Relaxed structures: P21212 Pd7Se4(010) on P21/m TiS3(101)

2 cells of Pd7Se4(010) on 2 of TiS3(101), with [100] along [010]; the film is strained by +0.4% and −2.6% in the plane and +1.6% along its normal. The learned potential PET-MAD placed the film on the substrate, for up to three pairs of terminations. DFT then relaxed up to 6 Å on each side of the interface, with the rest of the substrate held and the rest of the film rigid, and the same atoms of each slab alone.

The interface (42 Pd, 72 S, 24 Se and 24 Ti atoms), relaxed in r2SCAN+rVV10:
162
Lattice="6.8057 0 0 0 10.6698 0 0 0 53.76" pbc="T T F"
S 0.853 8.018 7.233
S 4.255 8.018 7.233
S 2.556 0.079 7.441
S 5.959 0.079 7.441
S 2.557 3.167 8.262
S 5.96 3.167 8.262
Ti 0.853 1.342 8.558
Ti 4.256 1.342 8.558
S 0.852 6.791 8.862
S 4.255 6.791 8.862
Ti 2.554 8.608 8.934
Ti 5.957 8.608 8.934
S 0.853 10.007 10.021
S 4.255 10.007 10.021
S 2.557 2.26 10.104
S 5.96 2.26 10.104
S 0.85 5.128 11.349
S 4.253 5.128 11.349
S 2.554 7.896 11.523
S 5.957 7.896 11.523
Ti 0.851 9.359 12.524
Ti 4.253 9.359 12.524
S 2.552 0.507 12.572
S 5.955 0.507 12.572
S 0.851 3.922 12.987
S 4.253 3.922 12.987
Ti 2.552 5.74 13.036
Ti 5.955 5.74 13.036
S 0.851 7.191 14.054
S 4.253 7.191 14.054
S 2.552 9.99 14.218
S 5.955 9.99 14.218
S 0.851 2.246 15.426
S 4.253 2.246 15.426
S 2.552 5.045 15.59
S 5.955 5.045 15.59
Ti 0.851 6.496 16.608
Ti 4.253 6.496 16.608
S 2.552 8.314 16.657
S 5.955 8.314 16.657
S 0.851 1.059 17.072
S 4.253 1.059 17.072
Ti 2.552 2.877 17.12
Ti 5.955 2.877 17.12
S 0.851 4.328 18.138
S 4.253 4.328 18.138
S 2.552 7.127 18.302
S 5.955 7.127 18.302
S 0.851 10.053 19.51
S 4.253 10.053 19.51
S 2.552 2.182 19.674
S 5.955 2.182 19.674
Ti 0.851 3.633 20.693
Ti 4.253 3.633 20.693
S 2.552 5.451 20.741
S 5.955 5.451 20.741
Ti 2.552 0.013 21.204
Ti 5.955 0.013 21.204
S 0.851 8.865 21.156
S 4.253 8.865 21.156
S 0.851 1.465 22.222
S 4.253 1.465 22.222
S 2.552 4.264 22.387
S 5.955 4.264 22.387
S 0.851 7.189 23.594
S 4.253 7.189 23.594
S 2.552 9.988 23.759
S 5.955 9.988 23.759
Ti 0.851 0.77 24.777
Ti 4.253 0.77 24.777
S 2.552 2.587 24.825
S 5.955 2.587 24.825
S 0.851 6.002 25.24
S 4.253 6.002 25.24
Ti 2.552 7.82 25.288
Ti 5.955 7.82 25.288
S 0.84 9.278 26.298
S 4.254 9.277 26.302
S 2.538 1.409 26.482
S 5.945 1.38 26.469
S 4.257 4.227 27.748
S 0.833 4.113 27.802
S 2.548 7.134 27.806
S 5.957 7.124 27.798
Ti 4.3 8.532 28.827
Ti 0.861 8.6 28.838
S 2.66 10.356 28.777
S 5.99 10.403 28.965
Ti 2.547 5.07 29.293
Ti 5.939 5.057 29.32
S 4.258 3.223 29.592
S 0.849 3.3 29.706
S 0.858 6.487 30.282
S 4.256 6.408 30.396
S 5.787 9.202 30.634
S 2.038 9.74 30.646
Pd 3.865 4.464 31.742
Pd 3.896 9.44 31.953
Pd 1.44 0.572 32.325
Pd 1.432 5.752 32.43
Se 2.712 2.662 32.909
Se 6.229 1.614 33.254
Se 2.705 7.733 33.26
Pd 6.165 4.188 33.351
Se 6.168 6.796 33.391
Pd 6.194 9.648 33.351
Pd 3.957 0.788 33.957
Pd 3.978 5.876 34.121
Pd 1.884 4.198 34.585
Pd 1.879 9.548 34.584
Se 4.816 9.534 35.433
Pd 6.694 2.422 35.586
Se 4.87 4.089 35.557
Pd 6.656 7.789 35.589
Se 1.51 0.685 36.127
Pd 3.274 2.357 36.084
Se 1.488 6.021 36.149
Pd 3.268 7.713 36.06
Pd 5.22 0.596 37.042
Pd 5.216 5.926 37.062
Pd 0.577 4.234 37.533
Pd 0.577 9.568 37.533
Pd 2.691 0.686 38.408
Se 6.098 2.376 38.434
Se 2.697 3.281 38.417
Pd 2.691 6.021 38.408
Se 6.098 7.711 38.434
Se 2.697 8.616 38.417
Pd 4.813 4.267 39.283
Pd 4.813 9.602 39.283
Pd 0.184 0.569 39.786
Pd 0.184 5.904 39.786
Se 3.882 0.686 40.72
Se 3.882 6.021 40.72
Pd 2.097 2.377 40.767
Pd 2.097 7.712 40.767
Pd 5.534 2.404 41.275
Pd 5.534 7.739 41.275
Se 0.484 4.113 41.35
Se 0.484 9.448 41.35
Pd 3.573 4.188 42.258
Pd 3.573 9.523 42.258
Pd 1.412 0.573 42.751
Pd 1.412 5.908 42.751
Se 6.067 1.489 43.61
Pd 6.077 4.101 43.605
Se 6.067 6.824 43.61
Pd 6.077 9.436 43.605
Se 2.688 2.454 43.683
Se 2.688 7.789 43.683
Pd 3.973 0.483 44.487
Pd 3.973 5.817 44.487
Pd 1.746 4.309 44.993
Pd 1.746 9.644 44.993
Pd 6.667 2.384 45.826
Pd 6.667 7.719 45.826
Se 4.979 4.131 45.959
Se 4.979 9.466 45.959
Pd 3.278 2.426 46.221
Pd 3.278 7.761 46.221
Se 1.504 0.783 46.573
Se 1.504 6.117 46.573

The slab of P21/m TiS3(101) alone (72 S and 24 Ti atoms), relaxed in r2SCAN+rVV10:
96
Lattice="6.8057 0 0 0 10.6698 0 0 0 38.4" pbc="T T F"
S 0.853 8.018 7.523
S 4.255 8.018 7.523
S 2.556 0.079 7.731
S 5.959 0.079 7.731
S 2.557 3.167 8.553
S 5.96 3.167 8.553
Ti 0.853 1.342 8.848
Ti 4.256 1.342 8.848
S 0.852 6.791 9.153
S 4.255 6.791 9.153
Ti 2.554 8.608 9.225
Ti 5.957 8.608 9.225
S 0.853 10.007 10.311
S 4.255 10.007 10.311
S 2.557 2.26 10.395
S 5.96 2.26 10.395
S 0.85 5.128 11.64
S 4.253 5.128 11.64
S 2.554 7.896 11.814
S 5.957 7.896 11.814
Ti 0.851 9.359 12.815
Ti 4.253 9.359 12.815
S 2.552 0.507 12.863
S 5.955 0.507 12.863
S 0.851 3.922 13.278
S 4.253 3.922 13.278
Ti 2.552 5.74 13.326
Ti 5.955 5.74 13.326
S 0.851 7.191 14.345
S 4.253 7.191 14.345
S 2.552 9.99 14.509
S 5.955 9.99 14.509
S 0.851 2.246 15.716
S 4.253 2.246 15.716
S 2.552 5.045 15.881
S 5.955 5.045 15.881
Ti 0.851 6.496 16.899
Ti 4.253 6.496 16.899
S 2.552 8.314 16.947
S 5.955 8.314 16.947
S 0.851 1.059 17.362
S 4.253 1.059 17.362
Ti 2.552 2.877 17.411
Ti 5.955 2.877 17.411
S 0.851 4.328 18.429
S 4.253 4.328 18.429
S 2.552 7.127 18.593
S 5.955 7.127 18.593
S 0.851 10.053 19.801
S 4.253 10.053 19.801
S 2.552 2.182 19.965
S 5.955 2.182 19.965
Ti 0.851 3.633 20.983
Ti 4.253 3.633 20.983
S 2.552 5.451 21.032
S 5.955 5.451 21.032
S 0.851 8.865 21.447
S 4.253 8.865 21.447
Ti 2.552 0.013 21.495
Ti 5.955 0.013 21.495
S 0.851 1.465 22.513
S 4.253 1.465 22.513
S 2.552 4.264 22.678
S 5.955 4.264 22.678
S 0.851 7.189 23.885
S 4.253 7.189 23.885
S 2.552 9.988 24.049
S 5.955 9.988 24.049
Ti 0.851 0.77 25.068
Ti 4.253 0.77 25.068
S 2.552 2.587 25.116
S 5.955 2.587 25.116
S 0.851 6.002 25.531
S 4.253 6.002 25.531
Ti 2.552 7.82 25.579
Ti 5.955 7.82 25.579
S 0.851 9.28 26.597
S 4.253 9.28 26.597
S 2.552 1.384 26.759
S 5.955 1.384 26.759
S 0.85 4.21 28.026
S 4.253 4.21 28.027
S 2.553 7.15 28.078
S 5.955 7.15 28.078
Ti 0.851 8.564 29.176
Ti 4.254 8.564 29.176
S 2.553 10.377 29.266
S 5.955 10.377 29.266
Ti 2.553 5.158 29.573
Ti 5.956 5.158 29.573
S 0.852 3.329 29.874
S 4.254 3.33 29.875
S 0.851 6.428 30.688
S 4.253 6.429 30.688
S 2.552 9.132 30.884
S 5.955 9.132 30.884

The strained slab of P21212 Pd7Se4(010) alone (42 Pd and 24 Se atoms), relaxed in r2SCAN+rVV10:
66
Lattice="6.8057 0 0 0 10.6698 0 0 0 28" pbc="T T F"
Pd 3.925 4.435 6.712
Pd 3.926 9.77 6.712
Pd 1.598 0.499 7.254
Pd 1.597 5.834 7.255
Se 2.796 2.579 7.605
Se 2.796 7.914 7.605
Se 6.304 1.565 7.849
Se 6.304 6.9 7.849
Pd 6.273 4.329 8.151
Pd 6.273 9.664 8.151
Pd 4.076 0.811 8.771
Pd 4.076 6.146 8.771
Pd 2.004 4.141 9.282
Pd 2.004 9.476 9.282
Pd 6.703 2.402 10.211
Se 4.851 4.159 10.203
Pd 6.703 7.737 10.211
Se 4.851 9.494 10.203
Se 1.545 0.65 10.817
Pd 3.313 2.361 10.817
Se 1.545 5.985 10.817
Pd 3.313 7.696 10.818
Pd 5.244 0.589 11.76
Pd 5.244 5.924 11.76
Pd 0.59 4.217 12.23
Pd 0.59 9.552 12.23
Pd 2.704 0.67 13.105
Se 6.111 2.36 13.131
Se 2.71 3.265 13.114
Pd 2.704 6.005 13.105
Se 6.111 7.695 13.131
Se 2.71 8.6 13.114
Pd 4.826 4.251 13.98
Pd 4.826 9.586 13.98
Pd 0.198 0.552 14.483
Pd 0.198 5.887 14.483
Se 3.895 0.67 15.417
Se 3.895 6.005 15.417
Pd 2.11 2.361 15.463
Pd 2.11 7.696 15.463
Pd 5.547 2.388 15.972
Se 0.497 4.097 16.047
Pd 5.547 7.723 15.972
Se 0.497 9.432 16.047
Pd 3.586 4.172 16.954
Pd 3.586 9.507 16.954
Pd 1.425 0.557 17.448
Pd 1.425 5.892 17.448
Se 6.08 1.472 18.306
Pd 6.09 4.085 18.302
Se 6.08 6.807 18.306
Pd 6.09 9.42 18.302
Se 2.701 2.438 18.38
Se 2.701 7.773 18.38
Pd 3.986 0.466 19.183
Pd 3.986 5.801 19.183
Pd 1.759 4.293 19.69
Pd 1.759 9.628 19.69
Pd 6.68 2.368 20.523
Pd 6.68 7.702 20.523
Se 4.992 4.115 20.656
Se 4.992 9.45 20.656
Pd 3.291 2.41 20.918
Pd 3.291 7.745 20.918
Se 1.517 0.766 21.27
Se 1.517 6.101 21.27

The interface (42 Pd, 72 S, 24 Se and 24 Ti atoms), relaxed in r2SCAN+rVV10:
162
Lattice="6.8057 0 0 0 10.6698 0 0 0 56" pbc="T T F"
S 0.852 8.312 6.753
S 4.255 8.312 6.753
S 0.851 6.827 8.166
S 4.254 6.827 8.166
Ti 2.554 8.596 8.567
Ti 5.956 8.596 8.567
S 0.852 10.064 9.397
S 4.254 10.064 9.397
S 0.846 5.111 10.705
S 4.249 5.111 10.705
S 2.553 7.864 10.939
S 5.955 7.864 10.939
S 2.552 0.485 11.903
S 5.955 0.485 11.903
Ti 0.849 9.354 11.898
Ti 4.252 9.354 11.898
S 0.855 3.904 12.341
S 4.257 3.904 12.341
Ti 2.552 5.718 12.413
Ti 5.955 5.718 12.413
S 0.852 7.164 13.435
S 4.255 7.164 13.435
S 2.552 9.99 13.579
S 5.955 9.99 13.579
S 0.851 2.246 14.787
S 4.253 2.246 14.787
S 2.552 5.045 14.951
S 5.955 5.045 14.951
Ti 0.851 6.496 15.969
Ti 4.253 6.496 15.969
S 2.552 8.314 16.017
S 5.955 8.314 16.017
S 0.851 1.059 16.433
S 4.253 1.059 16.433
Ti 2.552 2.877 16.481
Ti 5.955 2.877 16.481
S 0.851 4.328 17.499
S 4.253 4.328 17.499
S 2.552 7.127 17.663
S 5.955 7.127 17.663
S 0.851 10.053 18.871
S 4.253 10.053 18.871
S 2.552 2.182 19.035
S 5.955 2.182 19.035
Ti 0.851 3.633 20.053
Ti 4.253 3.633 20.053
S 2.552 5.451 20.102
S 5.955 5.451 20.102
S 0.851 8.865 20.517
S 4.253 8.865 20.517
Ti 2.552 0.013 20.565
Ti 5.955 0.013 20.565
S 0.851 1.465 21.583
S 4.253 1.465 21.583
S 2.552 4.264 21.748
S 5.955 4.264 21.748
S 0.851 7.189 22.955
S 4.253 7.189 22.955
S 2.552 9.988 23.119
S 5.955 9.988 23.119
Ti 0.851 0.77 24.138
Ti 4.253 0.77 24.138
S 2.552 2.587 24.186
S 5.955 2.587 24.186
S 0.851 6.002 24.601
S 4.253 6.002 24.601
Ti 2.552 7.82 24.649
Ti 5.955 7.82 24.649
S 0.851 9.271 25.667
S 4.253 9.271 25.667
S 2.552 1.4 25.832
S 5.955 1.4 25.832
S 0.82 4.276 27
S 4.287 4.276 27
S 2.554 7.137 27.178
S 5.957 7.13 27.199
Ti 0.854 8.58 28.228
Ti 4.253 8.593 28.222
S 2.556 10.387 28.27
S 5.967 10.393 28.301
Ti 2.554 4.933 28.623
S 0.839 3.129 28.687
S 4.274 3.131 28.688
Ti 5.962 4.943 28.722
S 0.857 6.396 29.7
S 4.253 6.428 29.674
S 2.546 9.208 29.942
S 5.947 9.182 29.942
S 2.565 4.197 30.983
S 5.966 4.154 31.349
Ti 4.166 5.606 31.995
Ti 0.929 5.574 32.12
S 2.561 7.378 32.413
S 6.024 7.388 32.487
S 2.393 4.47 33.746
S 5.504 6.15 34.038
Pd 2.292 6.622 34.6
Se 0.025 2.173 34.761
Pd 0.263 4.775 35.094
Pd 6.761 10.429 35.083
Pd 2.273 2.866 35.559
Se 1.353 8.564 35.677
Se 4.73 9.446 35.938
Pd 4.754 1.464 36.061
Pd 4.702 6.856 36.096
Se 4.559 4.049 36.188
Pd 2.586 10.452 36.628
Pd 2.534 5.206 36.954
Pd 0.487 1.466 37.178
Pd 0.471 6.892 37.205
Se 3.424 1.542 38.205
Se 3.537 6.981 38.282
Pd 5.358 8.672 38.271
Pd 5.28 3.236 38.358
Pd 1.827 3.283 38.734
Pd 1.906 8.708 38.732
Se 0.127 5.031 38.756
Se 0.185 10.405 38.834
Pd 3.814 5.11 39.761
Pd 3.823 10.432 39.757
Pd 6.004 1.469 40.231
Pd 6.004 6.804 40.231
Se 1.319 2.422 41.115
Se 4.72 3.327 41.132
Pd 1.312 5.017 41.106
Se 1.319 7.757 41.115
Se 4.72 8.662 41.132
Pd 1.312 10.352 41.106
Pd 3.435 1.436 41.981
Pd 3.435 6.771 41.981
Pd 5.612 5.134 42.484
Pd 5.612 10.469 42.484
Se 2.503 5.016 43.418
Se 2.503 10.351 43.418
Pd 0.719 3.326 43.464
Pd 0.719 8.661 43.464
Se 5.911 1.59 44.048
Pd 4.156 3.299 43.973
Se 5.911 6.925 44.048
Pd 4.156 8.633 43.973
Pd 2.194 1.515 44.956
Pd 2.194 6.849 44.956
Pd 0.033 5.129 45.449
Pd 0.033 10.464 45.449
Pd 4.698 1.602 46.303
Se 4.688 4.214 46.307
Pd 4.698 6.936 46.303
Se 4.688 9.549 46.307
Se 1.309 3.248 46.381
Se 1.309 8.583 46.381
Pd 2.594 5.22 47.184
Pd 2.594 10.555 47.184
Pd 0.367 1.393 47.691
Pd 0.367 6.728 47.691
Pd 5.289 3.319 48.524
Pd 5.289 8.654 48.524
Se 3.6 1.571 48.657
Se 3.6 6.906 48.657
Pd 1.9 3.276 48.919
Pd 1.9 8.611 48.919
Se 0.125 4.92 49.271
Se 0.125 10.255 49.271

The slab of P21/m TiS3(101) alone (72 S and 24 Ti atoms), relaxed in r2SCAN+rVV10:
96
Lattice="6.8057 0 0 0 10.6698 0 0 0 40.32" pbc="T T F"
S 0.852 8.312 6.598
S 4.255 8.312 6.598
S 0.851 6.827 8.011
S 4.254 6.827 8.011
Ti 2.554 8.596 8.412
Ti 5.956 8.596 8.412
S 0.852 10.064 9.242
S 4.254 10.064 9.242
S 0.846 5.111 10.55
S 4.249 5.111 10.55
S 2.553 7.864 10.784
S 5.955 7.864 10.784
S 2.552 0.485 11.748
S 5.955 0.485 11.748
Ti 0.849 9.354 11.742
Ti 4.252 9.354 11.742
S 0.855 3.904 12.187
S 4.257 3.904 12.187
Ti 2.552 5.718 12.258
Ti 5.955 5.718 12.258
S 0.852 7.164 13.28
S 4.255 7.164 13.28
S 2.552 9.99 13.424
S 5.955 9.99 13.424
S 0.851 2.246 14.632
S 4.253 2.246 14.632
S 2.552 5.045 14.796
S 5.955 5.045 14.796
Ti 0.851 6.496 15.814
Ti 4.253 6.496 15.814
S 2.552 8.314 15.862
S 5.955 8.314 15.862
S 0.851 1.059 16.277
S 4.253 1.059 16.277
Ti 2.552 2.877 16.326
Ti 5.955 2.877 16.326
S 0.851 4.328 17.344
S 4.253 4.328 17.344
S 2.552 7.127 17.508
S 5.955 7.127 17.508
S 0.851 10.053 18.716
S 4.253 10.053 18.716
S 2.552 2.182 18.88
S 5.955 2.182 18.88
Ti 0.851 3.633 19.898
Ti 4.253 3.633 19.898
S 2.552 5.451 19.947
S 5.955 5.451 19.947
Ti 2.552 0.013 20.41
Ti 5.955 0.013 20.41
S 0.851 8.865 20.362
S 4.253 8.865 20.362
S 0.851 1.465 21.428
S 4.253 1.465 21.428
S 2.552 4.264 21.593
S 5.955 4.264 21.593
S 0.851 7.189 22.8
S 4.253 7.189 22.8
S 2.552 9.988 22.965
S 5.955 9.988 22.965
Ti 0.851 0.77 23.983
Ti 4.253 0.77 23.983
S 2.552 2.587 24.031
S 5.955 2.587 24.031
S 0.851 6.002 24.446
S 4.253 6.002 24.446
Ti 2.552 7.82 24.494
Ti 5.955 7.82 24.494
S 0.851 9.271 25.513
S 4.253 9.271 25.513
S 2.552 1.4 25.677
S 5.955 1.4 25.677
S 0.851 4.278 26.906
S 4.255 4.278 26.906
S 2.552 7.13 27.031
S 5.955 7.13 27.031
Ti 0.851 8.589 28.053
Ti 4.253 8.589 28.053
S 2.552 10.404 28.131
S 5.955 10.404 28.129
S 0.849 3.139 28.598
S 4.252 3.139 28.599
Ti 2.552 4.942 28.58
Ti 5.955 4.943 28.581
S 0.851 6.449 29.542
S 4.253 6.45 29.542
S 2.552 9.186 29.764
S 5.955 9.189 29.763
S 2.551 4.216 31.079
S 5.954 4.214 31.082
Ti 0.85 5.686 31.911
Ti 4.254 5.687 31.911
S 2.55 7.463 32.344
S 5.953 7.465 32.335
S 2.552 5.96 33.735
S 5.955 5.971 33.736

The interface (42 Pd, 72 S, 24 Se and 24 Ti atoms), relaxed in r2SCAN+rVV10:
162
Lattice="6.8057 0 0 0 10.6698 0 0 0 53.76" pbc="T T F"
S 0.853 8.018 7.133
S 4.255 8.018 7.133
S 2.556 0.079 7.341
S 5.959 0.079 7.341
S 2.557 3.167 8.162
S 5.96 3.167 8.162
Ti 0.853 1.342 8.458
Ti 4.256 1.342 8.458
S 0.852 6.791 8.762
S 4.255 6.791 8.762
Ti 2.554 8.608 8.835
Ti 5.957 8.608 8.835
S 0.853 10.007 9.921
S 4.255 10.007 9.921
S 2.557 2.26 10.004
S 5.96 2.26 10.004
S 0.85 5.128 11.249
S 4.253 5.128 11.249
S 2.554 7.896 11.423
S 5.957 7.896 11.423
Ti 0.851 9.359 12.424
Ti 4.253 9.359 12.424
S 2.552 0.507 12.473
S 5.955 0.507 12.473
S 0.851 3.922 12.888
S 4.253 3.922 12.888
Ti 2.552 5.74 12.936
Ti 5.955 5.74 12.936
S 0.851 7.191 13.954
S 4.253 7.191 13.954
S 2.552 9.99 14.118
S 5.955 9.99 14.118
S 0.851 2.246 15.326
S 4.253 2.246 15.326
S 2.552 5.045 15.49
S 5.955 5.045 15.49
Ti 0.851 6.496 16.509
Ti 4.253 6.496 16.509
S 2.552 8.314 16.557
S 5.955 8.314 16.557
S 0.851 1.059 16.972
S 4.253 1.059 16.972
Ti 2.552 2.877 17.02
Ti 5.955 2.877 17.02
S 0.851 4.328 18.038
S 4.253 4.328 18.038
S 2.552 7.127 18.203
S 5.955 7.127 18.203
S 0.851 10.053 19.41
S 4.253 10.053 19.41
S 2.552 2.182 19.575
S 5.955 2.182 19.575
Ti 0.851 3.633 20.593
Ti 4.253 3.633 20.593
S 2.552 5.451 20.641
S 5.955 5.451 20.641
Ti 2.552 0.013 21.104
Ti 5.955 0.013 21.104
S 0.851 8.865 21.056
S 4.253 8.865 21.056
S 0.851 1.465 22.123
S 4.253 1.465 22.123
S 2.552 4.264 22.287
S 5.955 4.264 22.287
S 0.851 7.189 23.494
S 4.253 7.189 23.494
S 2.552 9.988 23.659
S 5.955 9.988 23.659
Ti 0.851 0.77 24.677
Ti 4.253 0.77 24.677
S 2.552 2.587 24.725
S 5.955 2.587 24.725
S 0.851 6.002 25.14
S 4.253 6.002 25.14
Ti 2.552 7.82 25.189
Ti 5.955 7.82 25.189
S 0.847 9.278 26.195
S 4.258 9.297 26.187
S 2.551 1.386 26.366
S 5.956 1.381 26.365
S 4.245 4.273 27.604
S 0.837 4.108 27.741
S 2.583 7.138 27.758
S 5.925 7.131 27.768
Ti 4.259 8.68 28.636
Ti 0.842 8.673 28.692
S 2.54 10.485 28.768
S 5.973 10.489 28.85
S 4.249 3.07 29.265
Ti 2.613 4.977 29.253
Ti 5.871 4.985 29.266
S 0.839 3.31 29.659
S 0.831 6.535 30.067
S 2.582 9.215 30.376
S 5.938 9.204 30.449
S 4.231 5.991 30.691
Se 0.805 1.161 32.07
Pd 2.789 4.679 32.243
Se 0.868 6.252 32.334
Pd 5.798 4.733 32.514
Pd 2.543 10.111 32.495
Se 4.33 2.811 32.582
Pd 5.907 10.176 32.697
Se 4.238 8.372 32.955
Pd 1.077 3.018 33.587
Pd 0.951 8.237 33.695
Pd 3.196 1.401 34.22
Pd 3.179 6.634 34.29
Pd 5.392 3.071 34.941
Se 5.352 0.394 35.012
Se 1.915 10.085 35.022
Se 1.912 4.72 35.09
Se 5.292 5.616 35.068
Pd 5.333 8.421 35.141
Pd 0.686 1.334 35.903
Pd 0.613 6.591 35.955
Pd 2.797 8.317 36.435
Pd 2.848 2.979 36.457
Se 6.552 3.082 37.353
Pd 4.767 4.772 37.399
Se 6.552 8.417 37.353
Pd 4.767 10.107 37.399
Pd 1.399 4.8 37.908
Pd 1.399 10.135 37.908
Se 3.154 1.174 37.983
Se 3.154 6.509 37.983
Pd 6.221 1.255 38.893
Pd 6.221 6.59 38.893
Pd 4.055 2.975 39.398
Pd 4.055 8.31 39.398
Pd 1.936 1.191 40.267
Se 1.936 3.925 40.281
Se 5.341 4.836 40.296
Pd 1.936 6.526 40.267
Se 1.936 9.26 40.281
Se 5.341 10.171 40.296
Pd 6.621 2.942 41.154
Pd 6.621 8.277 41.154
Pd 4.445 1.299 41.627
Pd 4.445 6.634 41.627
Pd 2.521 4.826 42.529
Pd 2.521 10.161 42.529
Se 0.769 1.221 42.591
Se 0.769 6.556 42.591
Pd 5.908 4.799 43.147
Pd 5.908 10.134 43.147
Se 4.052 3.041 43.215
Se 4.052 8.376 43.215
Pd 1.25 3.054 44.16
Pd 1.25 8.389 44.16
Pd 3.343 1.005 44.598
Pd 3.343 6.34 44.598
Pd 5.483 2.889 45.294
Pd 5.483 8.224 45.294
Se 5.538 0.205 45.502
Se 5.538 5.54 45.502
Se 2.059 4.633 45.841
Se 2.059 9.968 45.841
Pd 0.781 1.326 46.144
Pd 0.781 6.661 46.144
Pd 3.091 2.684 46.653
Pd 3.091 8.019 46.653

The strained slab of P21212 Pd7Se4(010) alone (42 Pd and 24 Se atoms), relaxed in r2SCAN+rVV10:
66
Lattice="6.8057 0 0 0 10.6698 0 0 0 28" pbc="T T F"
Se 0.808 1.103 6.732
Se 0.807 6.438 6.732
Pd 2.578 4.782 7.074
Pd 2.578 10.117 7.075
Se 4.284 3.078 7.354
Se 4.284 8.413 7.354
Pd 5.967 4.836 7.475
Pd 5.968 10.171 7.476
Pd 1.049 2.926 8.304
Pd 1.049 8.261 8.304
Pd 3.252 1.379 8.796
Pd 3.252 6.714 8.796
Se 5.351 0.385 9.696
Pd 5.355 3.12 9.703
Se 1.963 4.769 9.654
Se 5.351 5.719 9.696
Pd 5.355 8.455 9.703
Se 1.963 10.104 9.654
Pd 0.686 1.311 10.555
Pd 0.686 6.646 10.555
Pd 2.841 3.002 11.033
Pd 2.841 8.337 11.033
Se 6.566 3.105 11.967
Pd 4.782 4.795 12.013
Se 6.566 8.44 11.967
Pd 4.782 10.13 12.013
Pd 1.413 4.822 12.522
Pd 1.413 10.157 12.522
Se 3.169 1.196 12.597
Se 3.169 6.531 12.597
Pd 6.236 1.278 13.507
Pd 6.236 6.612 13.507
Pd 4.07 2.998 14.012
Pd 4.07 8.333 14.012
Pd 1.95 1.214 14.881
Se 1.951 3.948 14.895
Se 5.355 4.858 14.91
Pd 1.95 6.549 14.881
Se 1.951 9.283 14.895
Se 5.355 10.193 14.91
Pd 6.636 2.965 15.767
Pd 6.636 8.3 15.767
Pd 4.459 1.321 16.241
Pd 4.459 6.656 16.241
Pd 2.536 4.849 17.143
Pd 2.536 10.184 17.143
Se 0.784 1.244 17.205
Se 0.784 6.579 17.205
Se 4.067 3.064 17.829
Pd 5.923 4.822 17.761
Se 4.067 8.399 17.829
Pd 5.923 10.157 17.761
Pd 1.265 3.077 18.774
Pd 1.265 8.412 18.774
Pd 3.358 1.028 19.212
Pd 3.358 6.363 19.212
Pd 5.498 2.911 19.907
Pd 5.498 8.246 19.907
Se 5.553 0.228 20.116
Se 5.553 5.563 20.116
Se 2.074 4.656 20.455
Se 2.074 9.991 20.455
Pd 0.796 1.348 20.758
Pd 0.796 6.683 20.758
Pd 3.106 2.707 21.267
Pd 3.106 8.042 21.267
